Relaxed structures from a DFT study of Al substituting for Cu at the (101)[010] symmetric tilt grain boundary in θ-CuAl2

They can include metastable forms and reference structures, such as a clean host or a free molecule. Learned potentials proposed many of the starting structures, and made any amorphous part.

A bicrystal and its third vector (Al113Cu55), relaxed in r2SCAN:
168
Lattice="9.0021 -3.8423 -0.0004 6.0014 7.6847 0 -0.0009 0.0005 26.5344" pbc="T T T"
Cu 6.041 -1.504 0.002
Al 4.077 0.083 0.002
Al 10.077 0.083 0.002
Al 0.998 0.96 0.004
Al 7 0.96 0.003
Cu 3.04 2.338 0.003
Cu 9.04 2.339 0.002
Al 7.076 3.926 0.002
Al 13.079 3.926 0.002
Al 4 4.801 0.003
Al 10.002 4.802 0.003
Cu 6.04 6.181 0.003
Al 8.067 -1.405 1.564
Al 5.065 2.437 1.562
Al 11.067 2.436 1.56
Al 8.065 6.278 1.562
Cu 8.967 -3.801 1.953
Cu 5.966 0.041 1.953
Cu 11.967 0.04 1.953
Cu 8.967 3.882 1.953
Al 2.093 1.576 2.364
Al 8.096 1.575 2.364
Al 5.095 5.418 2.363
Al 11.097 5.418 2.364
Al 3.967 0.07 3.492
Al 9.968 0.071 3.495
Al 6.966 3.914 3.492
Al 12.969 3.912 3.493
Cu 9 -2.264 3.807
Cu 6 1.58 3.804
Cu 12.001 1.577 3.803
Cu 9 5.42 3.803
Al 6.962 -0.768 4.165
Al 3.962 3.073 4.164
Al 9.961 3.071 4.162
Al 6.961 6.915 4.163
Al 2.039 1.58 5.357
Al 8.039 1.582 5.361
Al 5.04 5.425 5.359
Al 11.039 5.422 5.355
Cu 3.003 -0.764 5.685
Cu 9.005 -0.763 5.691
Cu 6.004 3.081 5.688
Cu 12.004 3.076 5.684
Al 8.047 -3.104 6.028
Al 5.044 0.742 6.024
Al 11.047 0.741 6.031
Al 8.044 4.586 6.03
Al 6.966 -0.752 7.211
Al 3.973 3.091 7.217
Al 9.964 3.084 7.212
Al 6.969 6.931 7.224
Cu 3.011 0.747 7.556
Cu 9.011 0.75 7.565
Cu 6.012 4.597 7.564
Cu 12.012 4.589 7.552
Al 3.964 -1.6 7.888
Al 9.98 -1.596 7.887
Al 6.976 2.25 7.895
Al 12.979 2.25 7.892
Al 8.052 -3.076 9.083
Al 5.058 0.755 9.074
Al 11.055 0.758 9.088
Al 8.051 4.595 9.086
Cu 5.998 -1.58 9.422
Cu 3.036 2.254 9.43
Cu 9.014 2.243 9.455
Cu 6.01 6.107 9.458
Al 11.026 3.759 9.732
Al 2.039 -0.082 9.761
Al 8.036 -0.091 9.76
Al 5.057 3.766 9.756
Al 9.971 -1.567 10.824
Al 3.902 -1.594 10.894
Al 6.911 2.237 10.894
Al 12.899 2.261 10.888
Cu 6.036 -0.07 11.311
Cu 3.055 3.791 11.298
Cu 9.044 3.768 11.31
Cu 6.015 7.662 11.339
Al 6.767 -2.559 11.609
Al 9.918 1.349 11.709
Al 3.944 1.375 11.658
Al 6.979 5.233 11.657
Al 8.898 -2.364 13.267
Al 5.022 -1.013 13.27
Al 11.111 -1.013 13.27
Al 2.025 -0.16 13.292
Al 7.851 0.01 13.281
Cu 5.914 1.496 13.269
Cu 11.957 1.465 13.269
Al 7.979 2.881 13.27
Al 4.929 3.722 13.283
Al 10.909 3.695 13.276
Cu 8.973 5.289 13.27
Al 5.102 6.501 13.269
Al 9.917 1.35 14.832
Al 6.771 -2.554 14.931
Al 3.944 1.378 14.885
Al 6.972 5.226 14.884
Cu 6.031 -0.069 15.231
Cu 3.051 3.792 15.245
Cu 9.041 3.769 15.231
Cu 6.013 7.663 15.201
Al 3.901 -1.594 15.645
Al 6.91 2.238 15.645
Al 12.899 2.262 15.649
Al 9.97 -1.567 15.713
Al 2.037 -0.08 16.777
Al 8.035 -0.09 16.778
Al 5.055 3.767 16.783
Al 11.025 3.76 16.806
Cu 5.996 -1.579 17.118
Cu 9.012 2.244 17.086
Cu 3.033 2.255 17.111
Cu 6.008 6.109 17.083
Al 8.052 -3.074 17.456
Al 5.057 0.758 17.467
Al 11.054 0.76 17.453
Al 8.05 4.598 17.454
Al 6.973 2.252 18.645
Al 12.977 2.252 18.647
Al 3.962 -1.599 18.652
Al 9.978 -1.595 18.652
Cu 3.009 0.748 18.984
Cu 9.009 0.751 18.974
Cu 6.01 4.598 18.976
Cu 12.01 4.59 18.987
Al 6.964 -0.751 19.328
Al 3.971 3.093 19.324
Al 9.963 3.086 19.327
Al 6.968 6.932 19.316
Al 8.045 -3.103 20.511
Al 5.043 0.743 20.516
Al 11.045 0.742 20.509
Al 8.042 4.587 20.51
Cu 9.004 -0.762 20.849
Cu 3.002 -0.763 20.855
Cu 6.003 3.082 20.852
Cu 12.002 3.078 20.855
Al 2.038 1.581 21.184
Al 8.038 1.583 21.179
Al 5.039 5.426 21.181
Al 11.038 5.424 21.185
Al 6.96 -0.767 22.374
Al 3.96 3.074 22.375
Al 9.959 3.071 22.377
Al 6.96 6.916 22.377
Cu 8.998 -2.263 22.732
Cu 5.999 1.581 22.735
Cu 12 1.578 22.736
Cu 8.999 5.421 22.737
Al 3.966 0.071 23.048
Al 9.966 0.072 23.045
Al 6.965 3.915 23.048
Al 12.968 3.913 23.047
Al 2.091 1.578 24.176
Al 8.094 1.577 24.175
Al 5.093 5.42 24.177
Al 11.095 5.42 24.176
Cu 8.966 -3.799 24.587
Cu 5.966 0.042 24.586
Cu 11.966 0.042 24.586
Cu 8.966 3.884 24.587
Al 8.066 -1.403 24.976
Al 5.065 2.438 24.978
Al 11.067 2.438 24.98
Al 8.065 6.28 24.978
